Relaxed structures: KCaClBr2

In KCaClBr2, a fraction x of the K atoms was replaced by Na. Every composition used one cell of 10 atoms with 2 of these sites, and the atoms and the lattice relaxed.

KCaClBr2 (Cmcm), relaxed in optB86b-vdW (VASP):
{"group": "Cmcm", "cell": {"a": 4.222, "b": 13.921, "c": 10.193}, "sites": [["Br", "8f", 0, 0.3632, 0.0577], ["Ca", "4a", 0, 0, 0], ["Cl", "4c", 0, 0.0685, 0.25], ["K", "4c", 0, 0.2654, 0.75]]}

KCaClBr2 (Cmcm), relaxed in TM (VASP):
{"group": "Cmcm", "cell": {"a": 4.215, "b": 13.827, "c": 10.194}, "sites": [["Br", "8f", 0, 0.3622, 0.0575], ["Ca", "4a", 0, 0, 0], ["Cl", "4c", 0, 0.069, 0.25], ["K", "4c", 0, 0.2646, 0.75]]}

KCaClBr2 (Cmcm), relaxed in LDA (CP2K):
{"group": "Cmcm", "cell": {"a": 4.152, "b": 13.599, "c": 9.954}, "sites": [["Br", "8f", 0, 0.3617, 0.0578], ["Ca", "4a", 0, 0, 0], ["Cl", "4c", 0, 0.0713, 0.25], ["K", "4c", 0, 0.2657, 0.75]]}

KNaCa2Cl2Br4 (Amm2), relaxed in PBEsol (our DFT code):
{"group": "Amm2", "cell": {"a": 10.03, "b": 4.17, "c": 13.608}, "sites": [["Br", "4c", 0.1975, 0, 0.362], ["Br", "4c", 0.3157, 0, 0.6394], ["Ca", "4c", 0.2544, 0, 0.0012], ["Cl", "2a", 0, 0, 0.067], ["Cl", "2b", 0.5, 0, 0.9158], ["K", "2a", 0, 0, 0.735], ["Na", "2b", 0.5, 0, 0.277]]}

KNaCa2Cl2Br4 (Amm2), relaxed in optB86b-vdW (VASP):
{"group": "Amm2", "cell": {"a": 10.086, "b": 4.177, "c": 13.595}, "sites": [["Br", "4c", 0.196, 0, 0.3614], ["Br", "4c", 0.3172, 0, 0.6411], ["Ca", "4c", 0.2547, 0, 0.0013], ["Cl", "2a", 0, 0, 0.0672], ["Cl", "2b", 0.5, 0, 0.915], ["K", "2a", 0, 0, 0.7362], ["Na", "2b", 0.5, 0, 0.2739]]}

KNaCa2Cl2Br4 (Amm2), relaxed in r2SCAN+D3(BJ) (our DFT code):
{"group": "Amm2", "cell": {"a": 10.066, "b": 4.174, "c": 13.584}, "sites": [["Br", "4c", 0.1961, 0, 0.3616], ["Br", "4c", 0.3171, 0, 0.6406], ["Ca", "4c", 0.2547, 0, 0.0013], ["Cl", "2a", 0, 0, 0.0676], ["Cl", "2b", 0.5, 0, 0.9143], ["K", "2a", 0, 0, 0.7364], ["Na", "2b", 0.5, 0, 0.2747]]}

KNaCa2Cl2Br4 (Amm2), relaxed in TM (VASP):
{"group": "Amm2", "cell": {"a": 10.065, "b": 4.165, "c": 13.538}, "sites": [["Br", "4c", 0.196, 0, 0.3611], ["Br", "4c", 0.3172, 0, 0.6423], ["Ca", "4c", 0.2551, 0, 0.0015], ["Cl", "2a", 0, 0, 0.0682], ["Cl", "2b", 0.5, 0, 0.9133], ["K", "2a", 0, 0, 0.7374], ["Na", "2b", 0.5, 0, 0.2713]]}

KNaCa2Cl2Br4 (Amm2), relaxed in HSE06 (our DFT code):
{"group": "Amm2", "cell": {"a": 10.177, "b": 4.246, "c": 13.931}, "sites": [["Br", "4c", 0.1986, 0, 0.3633], ["Br", "4c", 0.3143, 0, 0.6361], ["Ca", "4c", 0.2537, 0, 0.0008], ["Cl", "2a", 0, 0, 0.0666], ["Cl", "2b", 0.5, 0, 0.9162], ["K", "2a", 0, 0, 0.7335], ["Na", "2b", 0.5, 0, 0.2833]]}

KNaCa2Cl2Br4 (Amm2), relaxed in LDA (CP2K):
{"group": "Amm2", "cell": {"a": 9.85, "b": 4.115, "c": 13.316}, "sites": [["Br", "4c", 0.1956, 0, 0.36], ["Br", "4c", 0.3163, 0, 0.6421], ["Ca", "4c", 0.2545, 0, 0.0012], ["Cl", "2a", 0, 0, 0.0698], ["Cl", "2b", 0.5, 0, 0.9131], ["K", "2a", 0, 0, 0.7356], ["Na", "2b", 0.5, 0, 0.2747]]}

NaCaClBr2 (Cmcm), relaxed in optB86b-vdW (VASP):
{"group": "Cmcm", "cell": {"a": 4.108, "b": 13.306, "c": 9.97}, "sites": [["Br", "8f", 0, 0.3574, 0.0661], ["Ca", "4a", 0, 0, 0], ["Cl", "4c", 0, 0.0858, 0.25], ["Na", "4c", 0, 0.2688, 0.75]]}

NaCaClBr2 (Cmcm), relaxed in LDA (CP2K):
{"group": "Cmcm", "cell": {"a": 4.061, "b": 13.073, "c": 9.732}, "sites": [["Br", "8f", 0, 0.3566, 0.0649], ["Ca", "4a", 0, 0, 0], ["Cl", "4c", 0, 0.0872, 0.25], ["Na", "4c", 0, 0.2709, 0.75]]}
